Relaxed structures: Pm-3m ErMg(100) on I-42m Cu2ZnGeS4(001)

2 cells of ErMg(100) on 1 of Cu2ZnGeS4(001), with [01-1] along [100]; the film is strained by −0.7% and −0.7% in the plane and +1.0% along its normal. The learned potential PET-MAD placed the film on the substrate, for up to three pairs of terminations. DFT then relaxed up to 6 Å on each side of the interface, with the rest of the substrate held and the rest of the film rigid, and the same atoms of each slab alone.

The interface (10 Cu, 8 Er, 5 Ge, 8 Mg, 20 S and 5 Zn atoms), relaxed in r2SCAN+rVV10:
56
Lattice="5.2623 0 0 0 5.2623 0 0 0 53.76" pbc="T T F"
Cu 2.623 0.004 6.729
S 1.218 1.538 6.986
S 4.032 3.737 6.986
Zn 5.259 0.003 8.319
Ge 2.628 2.635 8.364
S 3.899 1.348 9.717
S 1.359 3.926 9.717
Cu 2.632 0.003 11.02
Cu 0.004 2.632 10.994
S 1.276 1.276 12.314
S 3.986 3.986 12.314
Ge 0 0 13.659
Zn 2.631 2.631 13.659
S 3.986 1.276 15.005
S 1.276 3.986 15.005
Cu 2.631 0 16.304
Cu 0 2.631 16.304
S 1.355 1.355 17.604
S 3.907 3.907 17.604
Zn 0 0 18.949
Ge 2.631 2.631 18.949
S 3.907 1.355 20.295
S 1.355 3.907 20.295
Cu 2.631 0 21.594
Cu 0 2.631 21.594
S 1.276 1.276 22.894
S 3.986 3.986 22.894
Ge 0 0 24.239
Zn 2.631 2.631 24.239
S 3.986 1.276 25.585
S 1.276 3.986 25.585
Cu 2.683 0.004 26.907
Cu 5.256 2.583 26.92
S 1.445 1.421 28.193
S 3.834 3.83 28.202
Zn 0.347 4.916 29.219
Ge 2.109 3.149 29.626
S 4.511 0.863 30.89
Cu 3.14 2.313 31.708
Er 0.712 1.968 32.846
S 0.903 4.567 32.885
Er 3.493 4.74 32.931
Mg 3.412 2.069 35.086
Mg 0.795 4.71 35.312
Er 0.781 2.068 37.208
Er 3.429 4.714 37.21
Mg 3.424 2.073 39.078
Mg 0.793 4.705 39.078
Er 0.793 2.073 40.971
Er 3.424 4.705 40.971
Mg 3.426 2.074 42.893
Mg 0.795 4.705 42.893
Er 0.794 2.072 44.852
Er 3.425 4.703 44.852
Mg 3.427 2.073 46.857
Mg 0.796 4.704 46.857

The strained slab of Pm-3m ErMg(100) alone (8 Er and 8 Mg atoms), relaxed in r2SCAN+rVV10:
16
Lattice="5.2623 0 0 0 5.2623 0 0 0 26.88" pbc="T T F"
Er 0.781 2.099 6.822
Er 3.412 4.73 6.822
Mg 3.412 2.099 8.645
Mg 0.781 4.73 8.645
Er 0.781 2.099 10.518
Er 3.412 4.73 10.518
Mg 3.412 2.099 12.444
Mg 0.78 4.73 12.444
Er 0.78 2.099 14.337
Er 3.412 4.73 14.337
Mg 3.414 2.099 16.259
Mg 0.783 4.73 16.259
Er 0.782 2.097 18.218
Er 3.413 4.729 18.218
Mg 3.415 2.098 20.223
Mg 0.783 4.729 20.223
